Relaxed crystal structures

NaTl2VS4 (I-42m), relaxed in r2SCAN:
{"group": "I-42m", "cell": {"a": 7.654, "c": 6.97}, "sites": [["Na", "2a", 0, 0, 0], ["Tl", "4c", 0, 0.5, 0], ["V", "2b", 0, 0, 0.5], ["S", "8i", 0.1635, 0.1635, 0.3233]]}

TlInS2 (I4/mcm), relaxed in r2SCAN:
{"group": "I4/mcm", "cell": {"a": 7.902, "c": 6.699}, "sites": [["Tl", "4a", 0, 0, 0.25], ["In", "4b", 0, 0.5, 0.25], ["S", "8h", 0.1659, 0.6659, 0]]}

KTlI2 (R-3m), relaxed in r2SCAN:
{"group": "R-3m", "cell": {"a": 4.998, "c": 24.623}, "sites": [["K", "3a", 0, 0, 0], ["Tl", "3b", 0, 0, 0.5], ["I", "6c", 0, 0, 0.2503]]}

KTlI2 (I4/mmm), relaxed in r2SCAN:
{"group": "I4/mmm", "cell": {"a": 14.989, "c": 7.046}, "sites": [["Tl", "8h", 0.1677, 0.1677, 0], ["K", "8j", 0.169, 0.5, 0], ["I", "8h", 0.322, 0.322, 0], ["I", "8i", 0.3341, 0, 0]]}

KTlI2 (P-6m2), relaxed in r2SCAN:
{"group": "P-6m2", "cell": {"a": 6.012, "c": 7.027}, "sites": [["K", "1a", 0, 0, 0], ["I", "1c", "1/3", "2/3", 0], ["Tl", "1d", "1/3", "2/3", 0.5], ["I", "1b", 0, 0, 0.5]]}

KTlI2 (C2/m), relaxed in r2SCAN:
{"group": "C2/m", "cell": {"a": 15.887, "b": 7.036, "c": 14.726, "beta": 107.48}, "sites": [["Tl", "4i", 0.171, 0, 0.8915], ["Tl", "4i", 0.8221, 0, 0.7755], ["K", "4i", 0.496, 0, 0.6739], ["K", "4i", 0.164, 0, 0.5542], ["I", "4i", 0.6648, 0, 0.89], ["I", "4i", 0.3212, 0, 0.7768], ["I", "4i", -0.0019, 0, 0.6684], ["I", "4i", 0.6669, 0, 0.5598]]}

K2TlInI4 (Fmmm), relaxed in r2SCAN:
{"group": "Fmmm", "cell": {"a": 21.12, "b": 21.139, "c": 7.023}, "sites": [["Tl", "8g", 0.1655, 0, 0], ["I", "8g", 0.3212, 0, 0], ["In", "8h", 0, 0.1648, 0], ["I", "8h", 0, 0.3144, 0], ["I", "16o", 0.1665, 0.1676, 0], ["K", "16o", 0.3344, 0.1653, 0]]}

KTlI2 (Cm), relaxed in r2SCAN:
{"group": "Cm", "cell": {"a": 25.342, "b": 7.027, "c": 11.179, "beta": 104.92}, "sites": [["Tl", "2a", 0.046, 0, 0.724], ["Tl", "2a", 0.9541, 0, 0.2747], ["Tl", "2a", 0.1385, 0, 0.1873], ["Tl", "2a", 0.8616, 0, 0.8115], ["Tl", "2a", 0.5885, 0, 0.4496], ["K", "2a", 0.4101, 0, 0.5487], ["K", "2a", 0.6791, 0, 0.9091], ["K", "2a", 0.3214, 0, 0.0874], ["K", "2a", 0.2272, 0, 0.6383], ["K", "2a", 0.7713, 0, 0.359], ["I", "2a", 0.5464, 0, 0.7196], ["I", "2a", 0.4546, 0, 0.2795], ["I", "2a", 0.638, 0, 0.1831], ["I", "2a", 0.3611, 0, 0.8116], ["I", "2a", 0.0901, 0, 0.4666], ["I", "2a", 0.9091, 0, 0.5311], ["I", "2a", 0.1811, 0, 0.913], ["I", "2a", 0.819, 0, 0.0861], ["I", "2a", 0.7325, 0, 0.6427], ["I", "2a", 0.2687, 0, 0.3565]]}

KTlI2 (Cmm2), relaxed in r2SCAN:
{"group": "Cmm2", "cell": {"a": 21.182, "b": 7.034, "c": 14.153}, "sites": [["Tl", "4d", 0.1663, 0, 0], ["Tl", "4d", 0.3303, 0, 0.2455], ["Tl", "2a", 0, 0, 0.7535], ["K", "4d", 0.1664, 0, 0.4989], ["K", "4d", 0.3351, 0, 0.7519], ["K", "2b", 0, 0.5, 0.5152], ["I", "4d", 0.3208, 0, -0.0005], ["I", "4d", 0.1758, 0, 0.2501], ["I", "4d", 0.3344, 0, 0.4981], ["I", "4d", 0.1676, 0, 0.7495], ["I", "2a", 0, 0, 0.5192], ["I", "2b", 0, 0.5, 0.7574]]}

KTlI2 (Cm), relaxed in r2SCAN:
{"group": "Cm", "cell": {"a": 15.824, "b": 7.042, "c": 17.93, "beta": 106.18}, "sites": [["Tl", "2a", 0.2297, 0, 0.0885], ["Tl", "2a", 0.7704, 0, 0.9106], ["Tl", "2a", 0.9452, 0, 0.1819], ["Tl", "2a", 0.0546, 0, 0.8169], ["Tl", "2a", 0.6713, 0, 0.2634], ["K", "2a", 0.3272, 0, 0.7334], ["K", "2a", 0.4055, 0, 0.3618], ["K", "2a", 0.5942, 0, 0.6365], ["K", "2a", 0.136, 0, 0.4535], ["K", "2a", 0.8635, 0, 0.5442], ["I", "2a", 0.7244, 0, 0.0892], ["I", "2a", 0.2744, 0, 0.9097], ["I", "2a", 0.4425, 0, 0.1792], ["I", "2a", 0.5579, 0, 0.819], ["I", "2a", 0.1778, 0, 0.2712], ["I", "2a", 0.8217, 0, 0.7273], ["I", "2a", 0.9062, 0, 0.3579], ["I", "2a", 0.0934, 0, 0.6403], ["I", "2a", 0.6349, 0, 0.4527], ["I", "2a", 0.3646, 0, 0.5461]]}
